Relaxed structures from a DFT study of the aqueous cleavage of the Ge-H bond of Ge(SiH3)2F-H (a cluster model of SiGe) by water; 3 further explicit waters

They can include metastable forms and fragments. Learned potentials proposed many of the starting structures.

The reactants' complex (1 F, 1 Ge, 15 H, 4 O and 2 Si atoms, singlet), relaxed in B3LYP-D4 in a continuum of water:
23
pbc="F F F"
F 0.905 -3.676 -1.537
Ge 0.867 -1.871 -1.095
Si -1.422 -1.608 -0.436
Si 2.57 -1.74 0.585
H 1.243 -1.284 -2.468
O 0.835 0.739 -0.614
O -1.379 2.171 -1.47
O 0.319 1.45 1.932
O -2.168 2.31 1.166
H -2.045 -2.95 -0.306
H -2.171 -0.822 -1.448
H -1.49 -0.914 0.873
H 3.624 -0.776 0.177
H 3.185 -3.077 0.79
H 1.966 -1.285 1.863
H 1.662 1.147 -0.913
H -2.367 3.231 1.39
H -0.568 1.64 -1.282
H -1.946 1.584 -1.992
H 0.226 0.653 2.476
H -0.605 1.766 1.771
H 0.734 0.999 0.343
H -1.974 2.314 0.195

The products' complex (1 F, 1 Ge, 15 H, 4 O and 2 Si atoms, singlet), relaxed in B3LYP-D4 in a continuum of water:
23
pbc="F F F"
F 2.684 -0.974 -1.563
Ge 1.447 -0.129 -0.528
Si 2.416 2.021 -0.059
Si 0.783 -1.812 1.064
H 1.814 0.75 3.003
O 0.119 0.207 -1.712
O -1.705 -1.796 -1.835
O -3.147 -0.577 0.152
O -1.818 1.761 -0.448
H 2.827 2.621 -1.353
H 1.392 2.866 0.598
H 3.592 1.846 0.826
H 0.446 -3.047 0.315
H -0.398 -1.319 1.809
H 1.913 -2.063 1.989
H -0.494 -0.569 -1.821
H -1.087 1.303 -0.927
H -1.389 -2.665 -1.546
H -2.284 -1.467 -1.102
H -4.089 -0.467 -0.045
H -2.746 0.315 0.006
H -1.387 2.187 0.31
H 1.111 1.008 2.866

An intermediate (1 F, 1 Ge, 15 H, 4 O and 2 Si atoms, singlet), relaxed in B3LYP-D4 in a continuum of water:
23
pbc="F F F"
F -1.103 2.042 1.072
Ge -0.317 1.063 -0.352
Si -1.709 -0.883 -0.279
Si -0.557 2.606 -2.163
H 1.08 0.968 0.277
O 1.371 -1.445 2.224
O -0.518 0.374 3.151
O 0.954 -0.25 -2.069
O 2.147 -1.972 -0.365
H -2.828 -0.665 0.673
H -2.266 -1.124 -1.635
H -0.933 -2.075 0.142
H 0.767 3.168 -2.534
H -1.13 1.896 -3.334
H -1.466 3.715 -1.773
H 1.103 -2.279 2.64
H 1.85 -1.747 0.552
H -0.789 1.047 2.49
H 0.679 -0.795 2.498
H 0.47 -0.75 -2.745
H -1.339 -0.084 3.389
H 1.423 -0.926 -1.511
H 3.112 -1.882 -0.347
